Relaxed surfaces of AgHgGaS3 (Cm)

Miller indices refer to the conventional cell with roughly a = 13.4 Å, b = 4.0 Å, c = 5.8 Å, beta = 115.8°. A slab's termination, or an adsorbate's site, needn't be the most stable one. Unless it was free, the lattice is the bulk crystal's, which may come from another functional.

A (010) slab (6 Ag, 6 Ga, 6 Hg and 18 S atoms), relaxed in r2SCAN:
36
Lattice="5.9152 0 0 -0.1037 11.9987 0 0 0 24.1234" pbc="T T F"
S 4.678 6.011 6.829
S 4.708 9.658 6.815
S 4.246 1.89 7.338
Ga 5.532 7.804 7.744
Hg 5.619 3.898 7.778
Ag 5.58 11.895 7.758
Hg 3.084 10.369 8.458
Ag 3.08 6.083 8.824
Ga 2.977 1.952 9.195
S 1.735 3.885 9.231
S 1.311 7.953 9.201
S 1.7 0.054 9.301
S 4.546 9.741 10.831
S 4.541 6.083 10.988
S 4.314 2.002 11.14
Ga -0.048 7.919 11.132
Ag 5.731 11.955 11.247
Hg 0.159 4.178 11.377
Hg 3.064 10.177 12.747
Ag 2.825 5.955 12.877
Ga 2.961 1.919 12.992
S 1.305 8.001 12.984
S 1.635 0.083 13.135
S 1.641 3.742 13.293
S 4.606 6.054 14.822
S 4.32 1.954 14.922
Ga -0.033 7.952 14.928
S 4.641 9.884 14.892
Ag 0.174 0.083 15.299
Hg 0.178 4.369 15.666
Hg 2.61 9.898 16.346
Ga 2.627 1.804 16.379
Ag 2.674 5.896 16.365
S 1.237 7.889 16.786
S 1.773 0.011 17.294
S 1.802 3.658 17.309

A (20-1) slab (3 Ag, 3 Ga, 3 Hg and 9 S atoms), relaxed in r2SCAN with the first 6 atoms held:
18
Lattice="3.8894 0 0 1.9447 6.7119 0 0 0 28.7851" pbc="T T F"
S 1.945 3.33 12.487
Hg 1.945 5.8 12.815
S 1.945 0.004 14.198
Ga 1.945 2.259 14.451
S 3.889 2.816 15.676
Ag 3.889 5.268 16.298
S 2.327 0.805 7.266
Hg 0.967 2.588 7.952
S 3.421 4.204 8.914
Ga 4.081 6.356 9.166
S 0.146 0.202 10.457
Ag 3.894 2.704 10.933
Hg 3.845 1.613 17.94
S 1.948 5.853 17.878
S 1.918 2.625 19.343
Ga 1.943 4.845 19.908
Ag 1.944 0.75 20.759
S 3.886 5.15 21.215

A (31-1) slab (5 Ag, 5 Ga, 5 Hg and 15 S atoms), relaxed in r2SCAN with the first 10 atoms held:
30
Lattice="6.9879 0 0 1.4651 6.926 0 0 0 27.9321" pbc="T T F"
Ga 5.742 1.046 11.861
S 0.92 1.645 12.177
Hg 1.259 4.072 12.904
S 3.631 4.766 13.217
Ag 2.31 0.302 13.841
S 4.666 1.217 13.96
Ga 4.66 3.459 14.713
S 6.826 4.058 15.029
Hg 7.164 6.485 15.755
S 1.084 0.253 16.069
S 7.393 6.738 7.249
S 1.407 3.388 8.081
Hg 5.252 6.383 8.115
Ag 6.362 2.05 8.387
Ga 1.323 5.465 8.932
S 3.404 6.236 9.53
Hg 2.142 2.065 10.038
S 4.705 2.268 10.271
Ag 4.929 4.682 11.041
S 7.242 5.739 11.042
Ag 1.154 2.715 16.826
S 3.584 3.507 16.769
Ga 3.568 5.707 17.46
S 5.698 6.459 17.83
Ag 7.361 4.912 18.914
S 6.677 2.525 18.976
Hg 4.342 1.729 19.199
S 2.59 5.813 19.552
Ga 1.187 1.112 19.807
S 2.737 2.135 20.928

A (11-2) slab (5 Ag, 5 Ga, 5 Hg and 15 S atoms), relaxed in r2SCAN with the first 10 atoms held:
30
Lattice="6.9439 0 0 2.2901 8.5931 0 0 0 25.1424" pbc="T T F"
S 5.764 7.539 10.889
Ga 2.323 1.009 11.003
Hg 8.241 7.72 11.826
S 2.359 5.401 11.995
Ag 4.804 5.88 12.54
S 6.056 3.668 12.661
S 2.385 1.877 13.202
Ga 1.233 3.94 13.316
Hg 4.861 2.057 14.139
S 8.214 8.332 14.308
S 6.955 7.788 7.059
S 3.809 6.179 7.749
Hg 4.011 1.127 8.14
Ag 2.204 7.985 8.257
S 6.876 4.541 8.632
Ga 5.82 6.504 8.668
Hg 2.224 5.102 9.286
S 3.385 2.639 9.801
Ag 5.901 2.987 10.243
S 0.2 0.75 10.315
S 4.926 6.794 14.908
Ag 1.337 0.443 15.209
S 8.165 4.788 15.526
Ga 7.068 6.906 15.672
Hg 3.816 4.91 15.934
S 4.694 2.738 16.728
Ag 7.289 2.785 16.717
Ga 3.5 0.871 17.358
S 1.381 0.85 17.739
S 7.154 7.765 17.739
